Relaxed surfaces of MnCr2O4 (Fd-3m)

Miller indices refer to the conventional cell with roughly a = 8.4 Å. A slab's termination, or an adsorbate's site, needn't be the most stable one. Unless it was free, the lattice is the bulk crystal's, which may come from another functional.

A (311) slab with H added as an adsorbate (24 Cr, 1 H, 12 Mn and 48 O atoms, net moment 23 μB), relaxed in RPBE with the first 47 atoms held:
85
Lattice="10.4766 0 0 3.3435 11.5184 0 0 0 22.0088" pbc="T T F"
Cr 6.214 6 6.208
O 6.427 1.052 6.534
O 7.046 4.319 6.474
O 7.835 6.81 6.477
O 2.671 6.89 6.513
O 8.964 9.897 6.542
O 0.97 1.175 6.568
O 1.71 4.072 6.76
O 3.413 9.842 6.788
Mn 9.638 1.704 7.024
Mn 11.411 7.573 7.017
Cr 4.167 8.075 7.187
Cr 10.088 11.019 7.208
Cr 2.417 2.248 7.292
Cr 3.179 5.178 7.256
Cr 8.607 5.199 7.276
Cr 4.928 10.992 7.327
Mn 6.039 2.788 7.393
Mn 7.703 8.655 7.397
O 4.965 6.253 7.546
O 3.209 0.53 7.633
O 4.072 3.384 7.795
O 9.537 3.529 7.895
O 10.288 6.116 7.919
O 5.759 9.164 7.868
O 11.214 9.312 7.947
O 8.606 0.291 7.96
Cr 11.261 4.417 8.475
Cr 12.926 10.165 8.484
O 1.766 2.747 9.054
O 2.526 5.322 9.073
O 7.967 5.426 9.079
O 3.425 8.49 9.113
O 4.171 11.065 9.112
O 9.601 11.189 9.085
Mn 4.292 0.264 9.242
O 7.055 2.56 9.23
Mn 5.999 5.991 9.328
O 8.696 8.311 9.262
Cr 3.452 3.648 9.737
Cr 7.835 0.767 9.754
Cr 8.679 3.629 9.758
Cr 9.507 6.526 9.754
Cr 5.086 9.404 9.772
Cr 10.335 9.423 9.751
Mn 2.538 7.061 10.181
Mn 0.902 1.27 10.267
O 10.317 4.739 10.251
O 11.956 10.502 10.278
O 9.414 1.861 10.398
O 4.38 1.984 10.434
O 5.142 4.529 10.397
O 11.043 7.629 10.416
O 6.024 7.734 10.432
O 6.767 10.321 10.461
Cr 6.144 2.879 10.965
Cr 7.751 8.634 11.024
O 7.06 1.243 11.559
O 7.812 3.737 11.577
O 8.701 6.943 11.552
O 9.468 9.528 11.593
O 2.787 3.869 11.657
O 4.48 9.667 11.715
O 3.679 6.837 11.846
O 1.969 0.985 11.881
Mn 12.959 10.202 12.14
Cr 3.52 1.995 12.178
Mn 11.353 4.554 12.193
Cr 10.393 7.836 12.247
Cr 6.124 10.76 12.237
Cr 8.994 2.037 12.285
Cr 4.339 5.061 12.31
Cr 5.348 7.876 12.254
Mn 9.348 11.319 12.439
Mn 7.653 5.517 12.492
O 5.132 3.195 12.798
O 6.845 8.988 12.759
O 9.297 0.477 12.943
O 10.136 3.143 12.927
O 4.211 0.361 12.978
O 5.88 6.132 12.983
O 11.962 8.667 12.994
O 10.958 6.256 13.188
Cr 2.309 6.93 13.186
H 5.598 3.011 13.627

A (311) slab with H added as an adsorbate (24 Cr, 1 H, 12 Mn and 48 O atoms, net moment 25 μB), relaxed in RPBE with the first 47 atoms held:
85
Lattice="10.4766 0 0 3.3435 11.5184 0 0 0 22.0088" pbc="T T F"
Cr 6.214 6 6.208
O 6.427 1.052 6.534
O 7.046 4.319 6.474
O 7.835 6.81 6.477
O 2.671 6.89 6.513
O 8.964 9.897 6.542
O 0.97 1.175 6.568
O 1.71 4.072 6.76
O 3.413 9.842 6.788
Mn 9.638 1.704 7.024
Mn 11.411 7.573 7.017
Cr 4.167 8.075 7.187
Cr 10.088 11.019 7.208
Cr 2.417 2.248 7.292
Cr 3.179 5.178 7.256
Cr 8.607 5.199 7.276
Cr 4.928 10.992 7.327
Mn 6.039 2.788 7.393
Mn 7.703 8.655 7.397
O 4.965 6.253 7.546
O 3.209 0.53 7.633
O 4.072 3.384 7.795
O 9.537 3.529 7.895
O 10.288 6.116 7.919
O 5.759 9.164 7.868
O 11.214 9.312 7.947
O 8.606 0.291 7.96
Cr 11.261 4.417 8.475
Cr 12.926 10.165 8.484
O 1.766 2.747 9.054
O 2.526 5.322 9.073
O 7.967 5.426 9.079
O 3.425 8.49 9.113
O 4.171 11.065 9.112
O 9.601 11.189 9.085
Mn 4.292 0.264 9.242
O 7.055 2.56 9.23
Mn 5.999 5.991 9.328
O 8.696 8.311 9.262
Cr 3.452 3.648 9.737
Cr 7.835 0.767 9.754
Cr 8.679 3.629 9.758
Cr 9.507 6.526 9.754
Cr 5.086 9.404 9.772
Cr 10.335 9.423 9.751
Mn 2.538 7.061 10.181
Mn 0.902 1.27 10.267
O 10.314 4.736 10.244
O 11.959 10.488 10.279
O 9.41 1.857 10.425
O 4.372 1.992 10.397
O 11.05 7.622 10.417
O 6.03 7.736 10.421
O 5.088 4.59 10.454
O 6.781 10.304 10.456
Cr 6.083 2.899 11.034
Cr 7.771 8.634 11.041
O 7.054 1.246 11.547
O 7.803 3.737 11.563
O 2.769 3.867 11.626
O 8.744 6.935 11.594
O 9.509 9.507 11.633
O 4.477 9.672 11.711
O 1.99 0.999 11.872
O 3.585 6.827 11.908
Mn 11.288 4.332 12.094
Mn 12.975 10.209 12.119
Cr 3.61 2.058 12.18
Cr 10.457 7.823 12.237
Cr 5.365 7.88 12.229
Cr 6.13 10.802 12.217
Cr 8.91 1.992 12.302
Cr 4.336 4.979 12.359
Mn 7.618 5.482 12.479
Mn 9.383 11.334 12.486
O 5.112 3.224 12.731
O 6.835 8.977 12.748
O 4.233 0.357 12.939
O 5.863 6.152 12.942
O 9.213 0.433 12.966
O 10.039 3.104 12.974
O 11.204 6.188 12.989
O 12.066 8.606 13.024
Cr 2.385 6.886 13.314
H 3.327 5.404 13.86

A (311) slab (24 Cr, 12 Mn and 48 O atoms, net moment 24 μB), relaxed in RPBE with the first 47 atoms held:
84
Lattice="10.4766 0 0 3.3435 11.5184 0 0 0 22.0088" pbc="T T F"
Cr 6.214 6 6.208
O 6.427 1.052 6.534
O 7.046 4.319 6.474
O 7.835 6.81 6.477
O 2.671 6.89 6.513
O 8.964 9.897 6.542
O 0.97 1.175 6.568
O 1.71 4.072 6.76
O 3.413 9.842 6.788
Mn 9.638 1.704 7.024
Mn 11.411 7.573 7.017
Cr 4.167 8.075 7.187
Cr 10.088 11.019 7.208
Cr 2.417 2.248 7.292
Cr 3.179 5.178 7.256
Cr 8.607 5.199 7.276
Cr 4.928 10.992 7.327
Mn 6.039 2.788 7.393
Mn 7.703 8.655 7.397
O 4.965 6.253 7.546
O 3.209 0.53 7.633
O 4.072 3.384 7.795
O 9.537 3.529 7.895
O 10.288 6.116 7.919
O 5.759 9.164 7.868
O 11.214 9.312 7.947
O 8.606 0.291 7.96
Cr 11.261 4.417 8.475
Cr 12.926 10.165 8.484
O 1.766 2.747 9.054
O 2.526 5.322 9.073
O 7.967 5.426 9.079
O 3.425 8.49 9.113
O 4.171 11.065 9.112
O 9.601 11.189 9.085
Mn 4.292 0.264 9.242
O 7.055 2.56 9.23
Mn 5.999 5.991 9.328
O 8.696 8.311 9.262
Cr 3.452 3.648 9.737
Cr 7.835 0.767 9.754
Cr 8.679 3.629 9.758
Cr 9.507 6.526 9.754
Cr 5.086 9.404 9.772
Cr 10.335 9.423 9.751
Mn 2.538 7.061 10.181
Mn 0.902 1.27 10.267
O 10.318 4.742 10.247
O 11.959 10.491 10.279
O 9.413 1.863 10.423
O 4.366 1.987 10.397
O 5.113 4.563 10.397
O 11.047 7.625 10.43
O 6.011 7.729 10.437
O 6.771 10.305 10.455
Cr 6.087 2.887 11.025
Cr 7.753 8.635 11.034
O 7.062 1.241 11.546
O 7.802 3.738 11.565
O 2.778 3.887 11.639
O 8.726 6.936 11.591
O 9.478 9.522 11.615
O 4.465 9.67 11.713
O 1.984 1.004 11.877
O 3.57 6.801 11.964
Mn 11.314 4.397 12.11
Mn 12.975 10.264 12.115
Cr 3.609 2.059 12.181
Cr 10.406 7.852 12.233
Cr 6.119 10.805 12.217
Cr 8.927 2.033 12.299
Cr 4.367 4.976 12.323
Cr 5.357 7.875 12.253
Mn 7.598 5.48 12.488
Mn 9.377 11.348 12.486
O 5.125 3.21 12.721
O 6.827 8.98 12.748
O 4.224 0.358 12.941
O 9.235 0.479 12.974
O 10.057 3.15 12.961
O 5.862 6.163 12.997
O 11.175 6.239 13.034
O 11.971 8.728 13.032
Cr 2.32 7.045 13.302
